Relaxed structures from a DFT study of these cases:
- pseudomorphic Nb on Pt(111)
- Nb (Im-3m)

They can include metastable forms and reference structures, such as a clean host or a free molecule. Learned potentials proposed many of the starting structures, and made any amorphous part.

Whole layers (NbPt8, net moment 1.3 μB), relaxed in r2SCAN+rVV10 with the first 2 atoms held:
9
Lattice="2.7759 0 0 1.3879 2.404 0 0 0 37.9" pbc="T T F"
Pt 1.388 0.801 2
Pt 2.776 1.603 4.266
Pt 0.003 0.001 6.521
Pt 1.392 0.804 8.779
Pt 2.783 1.607 11.043
Pt 0.007 0.004 13.314
Pt 1.397 0.807 15.608
Pt 2.786 1.608 17.977
Nb 0.01 0.006 20.206

Whole layers (NbPt8, net moment 0.8 μB), relaxed in r2SCAN+rVV10 with the first 2 atoms held:
9
Lattice="2.7759 0 0 1.3879 2.404 0 0 0 37.9" pbc="T T F"
Pt 1.388 0.801 2
Pt 2.776 1.603 4.266
Pt 2.774 0.002 6.521
Pt 1.386 0.802 8.779
Pt 2.774 1.604 11.044
Pt 2.775 0 13.315
Pt 1.388 0.801 15.603
Pt 2.778 1.6 17.965
Nb 1.391 0.798 20.188

Whole layers (NbPt8), relaxed in PBEsol with the first 2 atoms held:
9
Lattice="2.7707 0 0 1.3854 2.3995 0 0 0 37.8295" pbc="T T F"
Pt 1.385 0.8 1.996
Pt 2.771 1.6 4.259
Pt 1.386 2.398 6.508
Pt 1.386 0.8 8.763
Pt 2.771 1.599 11.023
Pt 1.386 2.399 13.289
Pt 1.385 0.799 15.567
Pt 2.771 1.599 17.917
Nb 1.385 0.8 20.131

Whole layers (NbPt8), relaxed in rev-vdW-DF2 with the first 2 atoms held:
9
Lattice="2.7964 0 0 1.3982 2.4218 0 0 0 38.1801" pbc="T T F"
Pt 1.398 0.807 2.015
Pt 2.796 1.615 4.298
Pt 0 0 6.568
Pt 1.399 0.806 8.843
Pt 2.797 1.614 11.123
Pt 1.399 2.421 13.41
Pt 1.399 0.806 15.712
Pt 2.798 1.613 18.087
Nb 1.4 0.805 20.309

Whole layers (NbPt8, net moment 0.2 μB), relaxed in RPBE with the first 2 atoms held:
9
Lattice="2.8235 0 0 1.4117 2.4452 0 0 0 38.5496" pbc="T T F"
Pt 1.412 0.815 2.034
Pt 2.823 1.63 4.34
Pt 0 0 6.631
Pt 1.412 0.816 8.928
Pt 2.822 1.632 11.231
Pt 2.821 0.003 13.541
Pt 1.407 0.82 15.867
Pt 2.817 1.637 18.274
Nb 1.405 0.823 20.508

Whole layers (Nb2Pt8, net moment 0.3 μB), relaxed in r2SCAN+rVV10 with the first 2 atoms held:
10
Lattice="2.7759 0 0 1.3879 2.404 0 0 0 37.9" pbc="T T F"
Pt 1.388 0.801 2
Pt 2.776 1.603 4.266
Pt 0.002 0 6.521
Pt 1.392 0.801 8.779
Pt 2.781 1.603 11.043
Pt 0.006 0 13.314
Pt 1.395 0.801 15.606
Pt 2.782 1.602 17.969
Nb 1.394 0.801 20.209
Nb 2.78 1.597 22.824

Whole layers (Nb2Pt8, net moment 0.4 μB), relaxed in r2SCAN+rVV10 with the first 2 atoms held:
10
Lattice="2.7759 0 0 1.3879 2.404 0 0 0 37.9" pbc="T T F"
Pt 1.388 0.801 2
Pt 2.776 1.603 4.266
Pt 1.388 2.404 6.521
Pt 1.388 0.801 8.779
Pt 2.775 1.602 11.044
Pt 4.163 2.403 13.315
Pt 1.387 0.8 15.607
Pt 2.775 1.602 17.97
Nb 1.387 0.8 20.225
Nb 1.39 2.403 22.846

Whole layers (Nb2Pt8, net moment 0.3 μB), relaxed in r2SCAN+rVV10 with the first 2 atoms held:
10
Lattice="2.7759 0 0 1.3879 2.404 0 0 0 37.9" pbc="T T F"
Pt 1.388 0.801 2
Pt 2.776 1.603 4.266
Pt 1.386 2.401 6.521
Pt 1.385 0.796 8.779
Pt 2.769 1.594 11.044
Pt 4.152 2.392 13.315
Pt 1.369 0.784 15.607
Pt 2.771 1.592 17.968
Nb 1.392 0.796 20.208
Nb 3.419 1.965 22.724

Whole layers (Nb2Pt8), relaxed in PBEsol with the first 2 atoms held:
10
Lattice="2.7707 0 0 1.3854 2.3995 0 0 0 37.8295" pbc="T T F"
Pt 1.385 0.8 1.996
Pt 2.771 1.6 4.259
Pt 1.385 2.399 6.508
Pt 1.385 0.798 8.762
Pt 2.768 1.596 11.022
Pt 4.149 2.393 13.288
Pt 1.372 0.789 15.572
Pt 2.767 1.594 17.921
Nb 1.393 0.801 20.153
Nb 3.412 1.967 22.649

Whole layers (Nb2Pt8), relaxed in rev-vdW-DF2 with the first 2 atoms held:
10
Lattice="2.7964 0 0 1.3982 2.4218 0 0 0 38.1801" pbc="T T F"
Pt 1.398 0.807 2.015
Pt 2.796 1.615 4.298
Pt 0.001 0 6.568
Pt 1.4 0.808 8.843
Pt 2.797 1.614 11.124
Pt 4.191 2.419 13.411
Pt 1.387 0.8 15.718
Pt 2.796 1.614 18.093
Nb 1.408 0.813 20.334
Nb 3.449 1.992 22.836

Whole layers (Nb2Pt8), relaxed in RPBE with the first 2 atoms held:
10
Lattice="2.8235 0 0 1.4117 2.4452 0 0 0 38.5496" pbc="T T F"
Pt 1.412 0.815 2.034
Pt 2.823 1.63 4.34
Pt 2.823 0 6.631
Pt 1.411 0.815 8.927
Pt 2.82 1.629 11.23
Pt 4.228 2.441 13.54
Pt 1.397 0.807 15.87
Pt 2.82 1.629 18.277
Nb 1.416 0.818 20.533
Nb 3.482 2.011 23.05

Whole layers (Nb3Pt8, net moment 0.4 μB), relaxed in r2SCAN+rVV10 with the first 2 atoms held:
11
Lattice="2.7759 0 0 1.3879 2.404 0 0 0 37.9" pbc="T T F"
Pt 1.388 0.801 2
Pt 2.776 1.603 4.266
Pt 1.39 2.404 6.521
Pt 1.393 0.802 8.778
Pt 2.784 1.604 11.044
Pt 0.01 0.004 13.315
Pt 1.401 0.814 15.606
Pt 2.791 1.631 17.968
Nb 1.403 0.841 20.21
Nb 2.791 0.894 22.772
Nb 1.404 0.911 25.283

Whole layers (Nb3Pt8, net moment 0.4 μB), relaxed in r2SCAN+rVV10 with the first 2 atoms held:
11
Lattice="2.7759 0 0 1.3879 2.404 0 0 0 37.9" pbc="T T F"
Pt 1.388 0.801 2
Pt 2.776 1.603 4.266
Pt 1.387 2.402 6.521
Pt 1.386 0.797 8.779
Pt 2.773 1.597 11.044
Pt 1.385 2.397 13.315
Pt 1.386 0.794 15.608
Pt 2.775 1.596 17.97
Nb 1.387 0.795 20.212
Nb 2.775 1.591 22.868
Nb 1.388 0.787 25.484

Whole layers (Nb3Pt8, net moment 0.3 μB), relaxed in r2SCAN+rVV10 with the first 2 atoms held:
11
Lattice="2.7759 0 0 1.3879 2.404 0 0 0 37.9" pbc="T T F"
Pt 1.388 0.801 2
Pt 2.776 1.603 4.266
Pt 0.001 0 6.521
Pt 1.39 0.803 8.778
Pt 2.779 1.605 11.043
Pt 0.003 0.005 13.314
Pt 1.388 0.809 15.606
Pt 2.77 1.605 17.967
Nb 1.38 0.808 20.212
Nb 3.424 1.987 22.795
Nb 2.043 1.99 25.329

Whole layers (Nb3Pt8, net moment 0.3 μB), relaxed in r2SCAN+rVV10 with the first 2 atoms held:
11
Lattice="2.7759 0 0 1.3879 2.404 0 0 0 37.9" pbc="T T F"
Pt 1.388 0.801 2
Pt 2.776 1.603 4.266
Pt 1.391 2.402 6.521
Pt 1.395 0.797 8.778
Pt 2.786 1.596 11.042
Pt 1.4 2.393 13.313
Pt 1.402 0.783 15.605
Pt 2.785 1.58 17.965
Nb 1.401 0.774 20.211
Nb 3.445 1.954 22.793
Nb 2.759 0.756 25.327

Whole layers (Nb3Pt8), relaxed in PBEsol with the first 2 atoms held:
11
Lattice="2.7707 0 0 1.3854 2.3995 0 0 0 37.8295" pbc="T T F"
Pt 1.385 0.8 1.996
Pt 2.771 1.6 4.259
Pt 1.385 2.399 6.508
Pt 1.385 0.799 8.762
Pt 2.771 1.598 11.022
Pt 0.001 0 13.289
Pt 1.388 0.807 15.572
Pt 2.775 1.621 17.923
Nb 1.39 0.829 20.157
Nb 2.774 0.892 22.7
Nb 1.387 0.91 25.183

Whole layers (Nb3Pt8), relaxed in rev-vdW-DF2 with the first 2 atoms held:
11
Lattice="2.7964 0 0 1.3982 2.4218 0 0 0 38.1801" pbc="T T F"
Pt 1.398 0.807 2.015
Pt 2.796 1.615 4.298
Pt 1.397 2.419 6.568
Pt 1.397 0.803 8.843
Pt 2.795 1.609 11.124
Pt 1.398 2.417 13.411
Pt 1.4 0.81 15.718
Pt 2.801 1.631 18.095
Nb 1.405 0.834 20.338
Nb 2.805 0.891 22.886
Nb 1.409 0.908 25.376

Whole layers (Nb3Pt8), relaxed in RPBE with the first 2 atoms held:
11
Lattice="2.8235 0 0 1.4117 2.4452 0 0 0 38.5496" pbc="T T F"
Pt 1.412 0.815 2.034
Pt 2.823 1.63 4.34
Pt 2.821 0.002 6.631
Pt 1.406 0.819 8.927
Pt 2.815 1.637 11.231
Pt 2.813 0.011 13.54
Pt 1.399 0.835 15.871
Pt 2.81 1.665 18.279
Nb 1.398 0.862 20.536
Nb 2.809 0.915 23.11
Nb 1.397 0.931 25.618

Whole layers (NbPt8), relaxed in r2SCAN+rVV10 with the first 2 atoms held:
9
Lattice="2.7759 0 0 1.3879 2.404 0 0 0 37.9" pbc="T T F"
Pt 1.388 0.801 2
Pt 2.776 1.603 4.266
Pt 0 0 6.52
Pt 1.389 0.802 8.776
Pt 2.778 1.604 11.046
Pt 0.004 0.002 13.343
Pt 1.393 0.804 15.702
Nb 2.783 1.607 17.965
Pt 0.006 0.004 20.218

Whole layers (NbPt8), relaxed in r2SCAN+rVV10 with the first 2 atoms held:
9
Lattice="2.7759 0 0 1.3879 2.404 0 0 0 37.9" pbc="T T F"
Pt 1.388 0.801 2
Pt 2.776 1.603 4.266
Pt 2.775 0.002 6.52
Pt 1.386 0.805 8.775
Pt 2.773 1.608 11.044
Pt 2.771 0.007 13.342
Pt 1.382 0.81 15.707
Nb 2.77 1.612 17.951
Pt 1.382 0.811 20.178

Whole layers (NbPt8), relaxed in PBEsol with the first 2 atoms held:
9
Lattice="2.7707 0 0 1.3854 2.3995 0 0 0 37.8295" pbc="T T F"
Pt 1.385 0.8 1.996
Pt 2.771 1.6 4.259
Pt 1.386 2.398 6.508
Pt 1.387 0.797 8.762
Pt 2.773 1.596 11.027
Pt 1.388 2.395 13.318
Pt 1.388 0.796 15.675
Nb 2.773 1.596 17.912
Pt 1.388 0.796 20.128

Whole layers (NbPt8), relaxed in rev-vdW-DF2 with the first 2 atoms held:
9
Lattice="2.7964 0 0 1.3982 2.4218 0 0 0 38.1801" pbc="T T F"
Pt 1.398 0.807 2.015
Pt 2.796 1.615 4.298
Pt 1.398 2.421 6.568
Pt 1.399 0.806 8.841
Pt 2.798 1.613 11.126
Pt 1.399 2.42 13.44
Pt 1.399 0.807 15.821
Nb 2.796 1.615 18.067
Pt 1.398 0.807 20.293

Whole layers (NbPt8), relaxed in RPBE with the first 2 atoms held:
9
Lattice="2.8235 0 0 1.4117 2.4452 0 0 0 38.5496" pbc="T T F"
Pt 1.412 0.815 2.034
Pt 2.823 1.63 4.34
Pt 0 0 6.629
Pt 1.412 0.815 8.923
Pt 2.823 1.63 11.23
Pt 0 0 13.567
Pt 1.412 0.815 15.978
Nb 2.824 1.63 18.238
Pt 1.412 0.815 20.48
